Relaxed structures: R-3m BaGeF6(11-20) on Fddd RuAl2(001)

2 cells of BaGeF6(11-20) on 3 of RuAl2(001), with [1-10-1] along [100]; the film is strained by −1.4% and −4.0% in the plane and +1.9% along its normal. The learned potential PET-MAD placed the film on the substrate, for up to three pairs of terminations. DFT then relaxed up to 6 Å on each side of the interface, with the rest of the substrate held and the rest of the film rigid, and the same atoms of each slab alone.

The interface (66 Al, 10 Ba, 60 F, 10 Ge and 33 Ru atoms), relaxed in r2SCAN+rVV10:
179
Lattice="-2.3885 4.0471 0 -9.0918 -8.0941 0 0 0 56" pbc="T T F"
Al -10.35 -4.707 7.13
Al -5.727 -4.707 7.13
Al -7.994 -3.393 7.133
Al -3.492 -0.66 7.13
Al -5.76 0.654 7.133
Al -1.137 0.654 7.133
Ru -7.975 -6.074 7.332
Ru -5.74 -2.027 7.332
Ru -3.506 2.02 7.332
Al -9.128 -5.375 9.398
Al -9.221 -2.726 9.399
Al -4.598 -2.726 9.399
Al -6.893 -1.328 9.398
Al -2.271 -1.328 9.398
Al -2.363 1.321 9.399
Ru -6.86 -4.051 9.476
Ru -4.625 -0.004 9.476
Ru -2.391 4.043 9.476
Al -9.149 -6.76 11.604
Al -6.802 -5.385 11.604
Ru -9.17 -4.049 11.634
Al -6.915 -2.713 11.604
Al -4.567 -1.338 11.604
Ru -6.936 -0.002 11.634
Ru -2.313 -0.002 11.634
Al -4.68 1.334 11.604
Al -2.333 2.709 11.604
Al -8.029 -4.739 13.795
Al -10.309 -3.356 13.795
Al -5.686 -3.356 13.795
Ru -8.052 -2.023 13.795
Ru -3.429 -2.023 13.795
Al -5.795 -0.692 13.795
Al -1.172 -0.692 13.795
Al -3.451 0.691 13.795
Ru -1.194 2.023 13.795
Ru -7.975 -6.071 15.988
Al -10.341 -4.739 15.988
Al -5.718 -4.739 15.988
Al -7.997 -3.356 15.988
Ru -5.74 -2.023 15.988
Al -3.483 -0.692 15.988
Al -5.763 0.692 15.988
Al -1.14 0.692 15.988
Ru -3.506 2.023 15.988
Al -9.114 -5.379 18.181
Ru -6.857 -4.047 18.181
Al -9.223 -2.715 18.181
Al -4.6 -2.715 18.181
Al -6.88 -1.332 18.181
Al -2.257 -1.332 18.181
Ru -4.623 0 18.181
Ru 0 0 18.181
Al -2.366 1.332 18.181
Al -9.146 -6.762 20.374
Al -6.803 -5.379 20.374
Ru -9.169 -4.047 20.374
Ru -4.546 -4.047 20.374
Al -6.912 -2.715 20.374
Al -4.569 -1.332 20.374
Ru -2.312 0 20.374
Al -4.677 1.332 20.374
Al -2.334 2.715 20.374
Al -8.029 -4.739 22.567
Al -10.309 -3.356 22.567
Al -5.686 -3.356 22.567
Ru -8.052 -2.023 22.567
Ru -3.429 -2.023 22.567
Al -5.795 -0.692 22.567
Al -1.172 -0.692 22.567
Al -3.451 0.691 22.567
Ru -1.194 2.023 22.567
Ru -7.981 -6.075 24.762
Al -10.342 -4.737 24.757
Al -5.722 -4.738 24.76
Al -8.002 -3.353 24.769
Ru -5.74 -2.023 24.755
Al -3.477 -0.694 24.769
Al -5.758 0.691 24.76
Al -1.138 0.69 24.757
Ru -3.499 2.029 24.762
Ru -6.871 -4.059 26.939
Ru -4.608 0.013 26.938
Al -9.113 -5.372 26.957
Al -9.217 -2.693 26.987
Al -4.605 -2.704 26.958
Al -2.262 -1.353 26.987
Al -6.874 -1.341 26.957
Ru 0.001 0.001 26.961
Al -2.366 1.326 26.957
Ru -9.17 -4.064 29.138
Ru -4.545 -4.046 29.056
Ru -2.309 0.017 29.137
Al -9.095 -6.778 29.169
Al -6.743 -5.365 29.245
Al -6.835 -2.74 29.194
Al -4.643 -1.306 29.195
Al -4.736 1.319 29.244
Al -2.383 2.732 29.169
F -8.797 -4.189 31.527
F -2.679 0.144 31.525
F -6.588 -5.662 31.839
F -4.884 1.626 31.837
F -6.888 -2.785 32.587
F -4.586 -1.25 32.586
Ba -4.543 -4.042 32.745
Ge -8.646 -3.014 32.897
Ge -2.828 -1.027 32.899
Ba -10.283 -6.07 32.954
F -10.407 -3.294 33.138
F -1.066 -0.752 33.139
F -8.347 -4.404 34.002
F -3.134 0.364 34.002
F -2.967 -2.174 34.265
F -8.51 -1.862 34.259
F -5.647 -3.286 35.32
F -5.83 -0.75 35.321
F -9.211 -6.799 35.365
F -2.257 2.758 35.365
Ge -9.087 -8.09 36.601
Ba -7.393 -5.049 36.592
F -9.704 -3.787 36.563
F -7.499 -2.277 36.63
Ge -5.735 -2.019 36.592
F -3.971 -1.762 36.644
F -1.766 -0.251 36.558
Ba -4.078 1.01 36.592
F -9.218 -6.825 37.858
F -5.606 -3.283 37.859
F -5.866 -0.755 37.858
F -2.254 2.788 37.859
F -8.471 -4.295 39.024
F -2.731 -2.271 39.024
F -8.737 -1.77 39.02
F -2.997 0.253 39.02
Ba -10.281 -6.064 40.29
Ba -4.541 -4.041 40.29
F -10.365 -3.331 40.294
Ge -8.604 -3.031 40.293
F -6.844 -2.728 40.293
F -4.625 -1.307 40.294
Ge -2.864 -1.007 40.293
F -1.104 -0.705 40.293
F -8.476 -4.295 41.563
F -2.736 -2.271 41.563
F -8.736 -1.766 41.562
F -2.996 0.257 41.562
F -9.219 -6.829 42.724
F -5.601 -3.283 42.729
F -5.867 -0.759 42.724
F -2.249 2.788 42.729
Ge -9.087 -8.089 43.983
Ba -7.411 -5.052 44.041
F -9.707 -3.784 44.003
F -7.504 -2.278 43.995
Ge -5.736 -2.018 43.983
F -3.967 -1.761 44.003
F -1.764 -0.255 43.995
Ba -4.059 1.018 44.041
F -9.19 -6.808 45.243
F -5.642 -3.293 45.25
F -5.838 -0.738 45.243
F -2.291 2.778 45.25
F -8.53 -4.288 46.511
F -2.79 -2.264 46.511
F -8.672 -1.779 46.504
F -2.932 0.244 46.504
Ba -10.281 -6.065 47.646
Ba -4.541 -4.041 47.646
F -10.402 -3.221 47.796
Ge -8.607 -3.03 47.825
F -6.81 -2.842 47.813
F -4.662 -1.198 47.796
Ge -2.867 -1.007 47.825
F -1.07 -0.819 47.813
F -8.601 -4.341 49.018
F -2.861 -2.318 49.018
F -8.627 -1.713 49.012
F -2.886 0.311 49.012

The strained slab of R-3m BaGeF6(11-20) alone (10 Ba, 60 F and 10 Ge atoms), relaxed in r2SCAN+rVV10:
80
Lattice="-2.3885 4.0471 0 -9.0918 -8.0941 0 0 0 30.72" pbc="T T F"
F -8.355 -1.764 6.622
F -2.612 0.257 6.621
F -8.332 -4.382 6.849
F -4.974 1.688 6.851
F -4.588 -1.164 7.649
F -10.329 -3.187 7.653
Ge -8.545 -2.975 7.903
Ge -2.805 -0.952 7.904
Ba -10.208 -6.018 8.071
Ba -6.855 0.052 8.071
F -6.768 -2.77 8.201
F -1.028 -0.745 8.205
F -6.428 -5.669 9.085
F -3.082 0.404 9.082
F -8.674 -4.121 9.311
F -2.937 -2.096 9.314
F -9.024 -6.839 10.403
F -5.674 -0.768 10.403
F -5.461 -3.327 10.502
F -2.11 2.744 10.502
F -7.425 -2.246 11.575
F -1.685 -0.223 11.574
Ba -7.356 -5.031 11.656
Ge -11.396 -4.033 11.711
Ge -5.655 -2.009 11.711
Ba -4.004 1.04 11.656
F -9.635 -3.755 11.816
F -3.895 -1.731 11.817
F -9.212 -6.821 12.967
F -5.6 -3.278 12.967
F -5.86 -0.75 12.967
F -2.249 2.792 12.967
F -8.465 -4.29 14.133
F -2.725 -2.266 14.133
F -8.732 -1.765 14.129
F -2.991 0.258 14.129
Ba -10.276 -6.059 15.399
Ba -4.536 -4.036 15.399
F -10.359 -3.326 15.402
Ge -8.599 -3.026 15.402
F -6.838 -2.723 15.402
F -4.619 -1.302 15.402
Ge -2.859 -1.002 15.402
F -1.098 -0.7 15.402
F -8.47 -4.29 16.672
F -2.73 -2.266 16.672
F -8.73 -1.762 16.671
F -2.99 0.262 16.671
F -9.213 -6.824 17.833
F -5.595 -3.278 17.838
F -5.862 -0.754 17.833
F -2.244 2.792 17.838
Ge -9.082 -8.084 19.092
Ba -7.405 -5.048 19.15
F -9.701 -3.78 19.112
F -7.498 -2.273 19.104
Ge -5.73 -2.013 19.092
F -3.961 -1.756 19.112
F -1.758 -0.25 19.104
Ba -4.054 1.023 19.15
F -9.185 -6.803 20.352
F -5.637 -3.288 20.359
F -5.833 -0.733 20.352
F -2.285 2.783 20.359
F -8.525 -4.283 21.62
F -2.785 -2.259 21.62
F -8.667 -1.775 21.613
F -2.927 0.249 21.613
Ba -10.276 -6.06 22.755
Ba -4.535 -4.036 22.755
F -10.397 -3.216 22.905
Ge -8.601 -3.025 22.934
F -6.805 -2.837 22.922
F -4.657 -1.193 22.905
Ge -2.861 -1.002 22.934
F -1.064 -0.814 22.922
F -8.595 -4.337 24.127
F -2.855 -2.313 24.127
F -8.621 -1.708 24.121
F -2.881 0.316 24.121
